Relaxed structures: amorphous Hf59Si22Al19 oxynitride with 26% N

A learned potential made each cell by melting and quenching, and DFT then relaxed it at 0 K.

A cell of the glass, with its volume free (Al7Hf23N17O47Si8), relaxed in r2SCAN+rVV10:
102
Lattice="10.6824 0 0 0 10.6824 0 0 0 10.6824" pbc="T T T"
Hf 3.205 4.949 0.278
O 5.381 7.581 0.319
O 0.429 2.308 0.384
O 8.954 4.06 0.425
O 10.617 10.317 0.356
Si 1.23 7.025 0.658
O 5.035 0.017 0.789
O 8.295 8.495 0.786
N 1.671 8.581 0.815
O 8.371 1.749 1.098
Hf 6.357 9.067 1.14
N 2.47 0.369 1.235
Hf 6.26 5.59 1.157
O 10.328 6.576 1.181
O 3.297 3.276 1.364
Al 9.828 2.828 1.654
O 2.087 6.07 1.734
O 4.483 5.333 2.003
Hf 1.761 2.103 2.082
Si 3.918 10.597 2.065
O 0.574 3.869 2.319
Hf 8.841 7.506 2.43
Hf 0.546 9.889 2.352
Al 7.448 2.121 2.511
N 6.532 3.801 2.53
N 6.813 7.119 2.534
N 0.148 1.171 2.852
N 5.084 9.442 2.878
Hf 4.576 3.526 2.986
O 3.959 1.292 3.078
N 9.243 9.34 3.147
Hf 0.672 5.662 3.152
N 8.933 2.933 3.277
O 2.53 9.811 3.361
O 6.632 0.931 3.456
O 9.327 5.746 3.532
O 0.856 7.712 3.48
Al 5.613 7.762 3.849
Hf 7.916 4.384 4.144
Si 5.832 10.394 4.16
O 2.351 2.598 4.289
O 3.813 7.304 4.335
Al 2.317 8.29 4.268
O 2.05 5.214 4.624
Hf 9.865 1.76 4.736
Si 8.547 9.363 4.682
O 4.581 4.215 4.811
N 6.815 9.097 4.824
Hf 2.888 0.528 4.884
O 0.698 0.359 5.159
O 5.934 6.47 5.153
Si 1.771 3.732 5.306
O 8.647 0.164 5.412
O 0.165 3.589 5.471
O 9.295 8.206 5.539
N 4.775 10.605 5.498
O 8.173 2.976 5.613
Hf 3.958 5.815 5.76
N 2.114 9.083 5.922
O 8.086 5.387 6.081
Si 6.787 6.214 6.517
O 2.434 1.158 6.733
O 2.542 3.919 6.745
O 9.897 1.707 6.944
Hf 5.867 9.405 6.865
O 2.343 6.555 7.061
O 4.366 7.835 7.092
Hf 0.835 10.489 7.057
Al 8.63 0.507 7.238
Hf 9.221 3.838 7.184
Si 2.732 8.175 7.19
O 5.633 5.39 7.404
Hf 9.258 7.693 7.447
N 7.15 7.578 7.461
O 6.921 0.3 7.695
N 10.068 5.807 7.813
N 9.679 9.78 7.893
O 5.01 2.533 8.055
Hf 3.113 2.209 8.253
Hf 1.342 5.083 8.256
O 2.093 9.023 8.436
O 7.753 3.779 8.62
N 10.615 3.606 8.771
O 1.091 1.011 8.905
Al 5.915 3.835 8.878
O 5.416 9.191 8.869
Hf 5.799 7.039 9.111
O 3.618 0.599 9.331
O 9.151 1.423 9.402
O 2.616 3.767 9.384
Hf 5.642 0.616 9.495
Si 10.681 2.1 9.505
O 9.566 7.756 9.488
Hf 9.522 5.691 9.929
N 5.051 5.169 9.981
N 1.456 6.071 9.975
Hf 9.085 9.728 9.991
O 7.486 6.182 10.12
O 6.311 2.471 10.171
Hf 1.913 10.129 10.233
Al 8.068 2.666 10.251
O 7.212 10.355 10.386

A cell of the glass, with its volume free (Al8Hf21N16O46Si8), relaxed in r2SCAN+rVV10:
99
Lattice="10.3889 0 0 0 10.3889 0 0 0 10.3889" pbc="T T T"
N 6.092 3.705 0.017
Al 8.409 0.862 0.116
N 3.323 5.607 0.072
N 2.384 8.237 0.077
Hf 0.608 9.273 0.287
Si 6.537 8.484 0.364
N 8.928 2.608 0.512
Hf 5.272 1.768 0.748
O 3.589 3.1 0.784
O 1.05 3.162 0.896
Hf 4.027 7.352 0.944
Si 9.818 6.622 1
O 0.946 5.951 1.232
O 6.221 7.109 1.224
O 1.613 0.659 1.297
N 8.542 5.603 1.326
N 9.487 0.041 1.379
Hf 7.526 3.893 1.602
O 6.532 9.483 1.768
Hf 2.617 4.619 1.887
O 9.408 7.883 1.999
Hf 10.277 1.746 2.266
O 6.655 2.148 2.289
O 4.025 9.019 2.322
O 4.383 1.295 2.594
O 3.613 6.314 2.666
Hf 2.723 0.313 2.888
O 9.317 3.448 3.035
Hf 7.758 6.678 3.019
Si 5.503 9.104 2.98
Al 9.411 9.393 3.039
N 6.649 4.8 3.447
N 3.841 3.893 3.51
O 0.9 9.243 3.456
O 1.267 4.51 3.6
O 5.884 7.603 3.643
O 9.095 0.697 3.848
N 1.409 1.676 3.777
O 9.678 6.126 3.836
Hf 5.452 2.652 3.862
Si 10.073 4.569 3.904
Hf 4.803 5.726 4.255
N 8.456 8.448 4.361
O 5.668 9.929 4.377
O 3.113 9.478 4.737
Al 2.482 3.937 4.778
O 7.394 2.407 4.993
Si 1.522 9.16 4.979
O 4.365 1.601 5.227
Si 8.44 1.196 5.255
Si 1.026 1.662 5.44
O 3.082 5.499 5.432
O 7.606 6.352 5.405
O 9.622 4.306 5.467
Hf 6.698 8.447 5.523
O 1.303 7.649 5.621
Hf 9.535 7.213 5.703
O 5.415 3.952 5.758
Hf 7.419 4.339 5.769
Al 4.261 10.336 5.823
N 1.026 0.018 5.95
O 5.208 6.939 6
O 9.756 1.81 6.122
O 7.766 0.069 6.223
N 1.743 3.027 6.199
Al 2.472 6.613 6.586
O 5.275 9.409 6.945
Hf 4.261 2.54 7.072
O 3.396 0.622 7.302
Hf 0.042 4.18 7.411
O 9.418 6.116 7.358
O 9.711 8.594 7.366
O 7.248 8.159 7.474
Hf 10.245 0.065 7.632
O 7.973 3.901 7.65
O 1.536 5.561 7.643
O 5.888 1.701 7.739
O 3.254 7.501 7.884
Hf 5.499 7.055 8.026
Hf 6.781 10.364 8.197
O 5.189 5.001 8.294
Al 8.665 7.429 8.599
O 8.671 0.639 8.731
O 3.296 3.174 8.723
O 0.416 2.537 8.8
Al 6.882 4.543 8.928
Hf 3.354 9.508 8.873
O 7.249 6.265 8.965
N 1.284 10.325 9.083
O 10.303 4.803 9.464
Hf 1.593 6.405 9.568
N 5.162 8.44 9.683
Al 4.343 4.241 9.774
O 7.829 8.768 9.84
Hf 2.285 1.812 9.924
N 10.131 7.461 9.892
N 3.901 0.626 10.072
O 6.682 0.707 10.16
Si 10.215 3.346 10.156

A cell of the glass, with its volume free (Al6Hf22N16O47Si9), relaxed in r2SCAN+rVV10:
100
Lattice="10.6251 0 0 0 10.6251 0 0 0 10.6251" pbc="T T T"
N 8.05 8.226 0.04
O 8.051 2.612 0.069
O 10.346 9.975 0.096
N 4.984 1.734 0.183
Hf 5.952 8.983 0.204
O 9.907 4.503 0.304
Hf 8.778 6.216 0.794
Hf 4.225 6.417 0.901
Hf 1.395 4.235 0.972
N 2.556 0.43 1.149
O 0.402 2.135 1.18
N 3.09 3.172 1.229
O 1.721 8.589 1.238
O 8.631 0.683 1.344
Si 3.79 1.634 1.452
Hf 6.542 1.095 1.564
N 2.294 6.006 1.552
O 10.377 7.185 1.64
N 4.361 8.486 1.593
Hf 8.914 9.315 1.739
Hf 9.093 3.111 1.79
Si 3.014 9.521 1.837
Si 1.289 7.199 2.117
N 6.805 9.604 2.101
O 5.531 6.075 2.357
O 7.066 2.775 2.501
N 8.354 5.02 2.534
O 0.23 4.203 2.733
O 8.187 7.521 2.674
N 4.725 0.971 2.772
Hf 0.806 1.004 2.877
O 10.491 9.81 2.97
O 9.642 1.966 3.42
Hf 6.189 8.092 3.378
Hf 6.456 4.439 3.482
N 2.613 9.968 3.455
Si 8.518 6.256 3.737
O 1.335 7.599 3.702
O 1.769 2.54 3.997
Si 4.026 0.117 4.108
Si 0.801 3.886 4.218
Al 1.055 9.31 4.28
O 7.03 6.223 4.455
O 1.661 5.212 4.584
O 4.889 9.349 4.701
O 9.729 6.346 4.751
O 7.447 8.766 4.818
O 0.86 0.385 4.935
O 4.901 4.191 4.874
Al 9.008 2.464 5.01
O 7.595 3.607 5.031
O 3.964 6.99 5.087
Al 0.722 6.8 5.249
O 3.649 0.962 5.405
O 10.425 3.463 5.428
Al 2.121 1.725 5.631
Hf 3.352 5.175 5.833
O 0.361 8.618 5.797
O 6.253 1.658 5.915
N 8.887 0.88 6.011
Si 4.395 8.278 5.955
O 2.455 3.387 6.466
Hf 5.973 3.504 6.53
Hf 7.46 8.715 6.728
Si 7.431 1.031 6.835
O 1.666 6.337 6.75
Hf 10.486 10.445 6.767
O 5.658 7.793 6.909
O 3.289 8.934 6.897
O 1.199 1.258 7.085
O 6.501 10.328 7.35
O 4.694 5.202 7.354
O 7.255 4.522 7.687
Hf 1.069 3.081 8.035
O 10.282 4.595 8.122
O 7.846 7.258 8.136
O 4.886 2.691 8.16
N 9.049 9.585 8.182
N 7.537 1.848 8.325
Hf 6.136 6.005 8.621
Hf 1.08 6.102 8.631
Al 3.119 9.003 8.623
Hf 5.525 0.951 8.917
O 1.59 9.856 9.039
O 2.494 1.938 9.147
N 10.28 1.952 9.138
Hf 8.613 3.738 9.069
Si 8.875 8.145 9.14
O 2.401 7.554 9.429
O 4.512 9.814 9.353
N 1.977 4.464 9.517
N 10.306 7.316 9.519
Hf 8.772 0.719 9.777
Hf 3.84 3.4 9.827
O 5.356 7.34 9.938
O 7.624 5.36 9.998
O 4.943 5.018 10.148
O 6.831 0.079 10.235
Hf 1.201 0.915 10.2
Al 0.885 8.598 10.158

A cell of the glass, with its volume free (Al7Hf23N17O47Si8), relaxed in r2SCAN+rVV10:
102
Lattice="10.8558 0 0 0 10.8558 0 0 0 10.8558" pbc="T T T"
Al 1.563 2.016 0.066
O 7.63 5.156 0.068
Hf 4.298 8.085 0.217
O 5.975 1.309 0.349
O 8.585 9.849 0.532
Si 9.139 5.616 0.631
O 2.502 0.685 0.703
O 8.917 7.151 0.981
O 5.582 3.985 1.126
O 2.384 8.066 1.275
O 0.956 2.973 1.398
Hf 4.408 0.549 1.517
O 10.483 0.694 1.47
Hf 1.49 9.881 1.497
Al 9.084 8.665 1.722
O 7.74 2.621 2.026
O 9.531 4.803 1.976
O 6.198 10.147 1.962
Hf 9.834 2.579 2.076
N 3.446 4.826 2.111
N 4.747 7.406 2.113
O 10.696 9.071 2.248
O 4.045 2.287 2.46
Si 4.751 3.778 2.496
O 3.461 10.085 2.702
Hf 2.852 6.903 2.905
Hf 1.815 3.754 3.041
O 1.172 5.672 2.98
N 8.367 9.208 3.366
Al 10.287 5.373 3.542
Si 5.564 7.126 3.511
Si 6.744 9.794 3.48
O 1.304 10.805 3.51
O 7.009 6.308 3.553
O 9.176 1.339 3.729
Hf 10.149 10.476 3.696
O 5.833 3.676 3.761
Hf 7.283 2.081 3.891
N 10.759 3.512 3.894
O 10.298 7.186 4.077
Si 2.65 10.013 4.162
N 6.383 0.386 4.28
N 2.236 8.374 4.405
N 5.994 8.563 4.448
N 4.53 6.267 4.611
Hf 8.396 7.425 4.741
O 2.862 3.367 4.763
N 8.963 5.246 4.901
Hf 6.907 4.863 5.194
N 3.398 0.115 5.327
O 10.514 9.742 5.527
Hf 0.75 7.592 5.625
O 7.883 2.942 5.654
O 1.561 5.793 5.817
Hf 9.991 3.61 5.874
Hf 3.459 5.003 5.949
O 0.624 1.827 5.989
Hf 5.306 10.777 6.009
Hf 2.569 1.823 6.175
Hf 5.311 7.576 6.28
N 7.115 6.631 6.362
O 5.477 4.369 6.562
O 8.148 10.509 6.649
N 9.403 7.883 6.736
Si 9.533 9.641 6.911
N 5.588 1.531 7.168
O 3.826 6.628 7.236
O 5.29 9.245 7.255
N 3.221 3.432 7.438
O 9.503 2.178 7.475
O 9.153 5.117 7.548
Si 8.44 6.628 7.491
O 1.402 8.083 7.541
Hf 7.621 1.433 7.621
Al 0.315 1.496 7.822
Al 5.042 3.192 7.828
O 2.037 0.662 7.884
N 0.564 3.541 8.039
N 10.394 10.407 8.188
Al 2.601 7.012 8.444
Si 2.082 3.962 8.644
Hf 1.516 9.758 8.706
O 7.6 3.089 8.841
O 7.838 6.967 8.921
Hf 9.643 3.785 9.068
N 2.48 5.461 9.345
O 7.853 0.37 9.371
O 2.959 8.399 9.476
O 5.243 3.594 9.551
O 0.368 1.569 9.724
O 2.604 3.081 10.037
O 5.019 6.297 10.241
Al 6.793 6.621 10.237
Hf 9.779 0.258 10.29
O 10.171 5.229 10.321
O 0.621 9.802 10.513
Hf 3.92 4.645 10.686
O 6.387 8.267 10.706
O 9.114 2.54 10.807
Hf 6.974 3.024 10.839
O 4.59 10.059 10.815
Hf 6.688 10.233 10.754

A cell of the glass, with its volume free (Al8Hf21N16O46Si8), relaxed in r2SCAN+rVV10:
99
Lattice="10.7189 0 0 0 10.7189 0 0 0 10.7189" pbc="T T T"
Hf 5.982 6.495 0.219
Al 0.193 3.208 0.294
Al 7.52 0.414 0.365
N 5.014 2.731 0.409
O 9.029 3.525 0.732
O 3.727 0.405 0.853
N 10.636 1.456 0.938
N 1.989 7.293 0.93
Hf 3.241 9.001 0.925
Si 8.333 8.1 1.016
O 0.44 4.773 1.068
N 9.907 7.49 1.218
N 8.066 9.732 1.445
O 7.227 1.777 1.492
Hf 3.241 2.723 1.536
N 5.394 5.204 1.789
O 1.404 9.874 1.845
O 7.238 7.128 1.865
Si 0.79 0.662 2.137
Al 6.079 3.123 2.083
O 2.565 4.336 2.414
Hf 3.608 6.123 2.507
Hf 0.621 8.034 2.513
Hf 8.861 2.442 2.579
O 2.09 1.526 2.683
N 3.96 8.226 2.703
Al 0.873 4.778 2.786
O 4.672 2.471 3.073
O 10.375 0.579 3.318
N 7.513 3.85 3.254
Hf 6.693 5.759 3.412
Hf 8.512 9.975 3.413
O 10.715 3.419 3.524
N 1.366 6.351 3.583
N 7.935 1.084 4.002
O 8.713 6.089 4.134
N 10.238 8.872 4.149
O 4.647 5.938 4.17
Si 3.881 8.801 4.294
O 3.998 10.408 4.39
Hf 3.562 1.575 4.528
O 7.523 8.677 4.638
O 2.323 8.447 4.845
Al 0.886 2.984 5.143
O 1.543 1.297 5.183
O 2.655 3.498 5.217
Si 1.739 6.9 5.158
Hf 8.504 4.385 5.378
Hf 9.212 7.558 5.432
O 4.927 8.19 5.424
Hf 0.359 10.42 5.366
O 6.624 5.364 5.51
Si 8.092 1.239 5.659
O 2.765 6.04 6.014
O 9.546 0.632 6.106
O 0.396 6.908 6.108
O 7.806 2.717 6.222
N 10.444 3.893 6.155
Hf 4.875 6.207 6.245
N 4.397 1.973 6.374
O 6.976 0.283 6.465
Hf 6.64 8.929 6.521
Si 3.391 3.325 6.731
O 8.899 5.848 6.813
O 0.971 9.556 6.968
N 8.509 8.475 7.147
Hf 0.123 5.301 7.481
N 4.257 4.551 7.577
O 6.329 7.129 7.555
Hf 5.591 1.074 7.731
O 2.106 2.985 7.674
O 3.793 7.283 7.928
O 5.185 9.772 7.859
Hf 8.227 6.922 8.452
Al 3.249 5.802 8.633
O 6.599 2.582 8.65
Al 4.229 8.667 8.856
Hf 0.77 9.299 8.852
O 1.573 5.545 8.964
O 10.482 7.499 8.961
O 3.926 1.449 9.116
Al 2.146 2.003 9.083
O 9.57 5.15 9.14
O 1.024 0.683 9.172
O 10.389 2.681 9.376
Hf 5.302 3.967 9.386
O 2.678 9.238 9.547
Hf 8.404 3.449 9.599
N 6.929 5.087 9.724
O 8.547 1.271 9.896
O 9.994 10.026 9.941
Si 10.222 0.951 9.993
O 6.029 0.285 10.111
O 4.226 5.569 10.1
O 7.681 7.745 10.25
O 4.831 8.222 10.509
Si 4.746 1.14 10.558
O 2.026 2.89 10.625
Hf 0.444 6.425 10.589

A cell of the glass, with its volume free (Al6Hf22N16O45Si8), relaxed in r2SCAN+rVV10:
97
Lattice="10.7024 0 0 0 10.7024 0 0 0 10.7024" pbc="T T T"
Hf 3.304 0.894 0.041
N 1.589 5.089 0.141
Si 2.835 8.537 0.186
O 4.949 6.297 0.31
Hf 0.937 3.107 0.362
Hf 3.78 4.491 0.4
O 9.375 9.984 0.411
O 8.029 7.606 0.655
Al 7.669 9.385 0.661
O 7.142 1.521 0.797
N 5.876 3.808 0.89
Hf 7.016 5.601 1.057
Si 0.9 6.384 1.072
O 4.213 8.86 1.06
N 2.985 2.867 1.183
O 2.254 7.389 1.268
O 1.326 1.21 1.544
O 10.19 3.459 1.678
N 4.347 0.819 1.87
Al 4.282 7.084 1.897
Hf 10.572 10.612 1.91
O 6.86 9.66 2.191
Hf 5.875 2.035 2.329
O 3.681 5.41 2.287
N 10.664 6.091 2.443
O 6.049 6.881 2.399
Si 9.78 4.637 2.745
O 8.149 5.048 2.701
O 0.292 8.971 2.702
Hf 4.824 9.826 2.962
O 9.097 0.643 3.065
Hf 2.707 1.846 3.085
O 3.735 8.143 3.335
O 6.344 0.82 3.899
N 4.758 2.909 3.868
Hf 7.834 10.017 4.048
Hf 3.82 4.648 4.123
Hf 0.002 7.51 4.068
O 8.612 8.137 4.062
O 3.316 0.086 4.157
O 0.885 0.941 4.169
O 2.14 3.512 4.188
N 10.093 3.89 4.295
Hf 6.734 7.105 4.255
O 1.74 6.269 4.416
Hf 9.771 1.916 4.613
O 4.855 6.315 4.664
N 6.035 9.04 4.718
Hf 3.224 7.473 5.138
O 1.45 8.739 5.111
O 7.725 2.779 5.225
Al 1.852 10.467 5.151
O 10.061 6.126 5.411
Hf 5.812 2.168 5.545
Hf 1.005 4.802 5.593
O 8.846 0.019 5.698
O 7.167 5.913 5.682
Hf 8.58 4.637 5.79
O 3.138 5.315 6.114
Si 5.426 9.535 6.239
N 5.275 0.497 6.592
N 10.106 2.077 6.603
N 3.988 8.668 6.607
O 4.869 3.485 6.752
O 1.912 0.252 6.895
O 2.219 3.241 7.082
Si 9.157 0.761 7.16
Si 3.552 4.241 7.343
O 6.581 9.211 7.372
O 0.918 5.468 7.479
O 9.003 4.585 7.603
O 7.776 0.999 7.905
Hf 0.995 1.896 7.875
Hf 2.8 9.395 8.044
O 1.058 8.28 8.131
O 10.198 0.052 8.246
Hf 6.016 0.36 8.556
O 6.235 6.807 8.71
Al 7.141 8.226 8.676
N 3.621 5.023 8.858
Hf 1.614 6.333 9.009
O 8.883 7.944 8.97
Al 8.927 3.972 9.199
O 4.069 10.453 9.174
O 7.433 3.102 9.318
Al 4.659 6.565 9.256
O 10.448 2.986 9.386
N 3.24 7.737 9.423
Hf 10.649 9.22 9.524
O 2 1.893 9.62
O 5.183 1.855 9.802
O 6.808 9.584 9.841
Si 9.102 6.892 10.283
N 8.602 5.321 10.416
Si 6.499 2.646 10.49
N 0.077 7.228 10.481
N 1.753 9.818 10.511
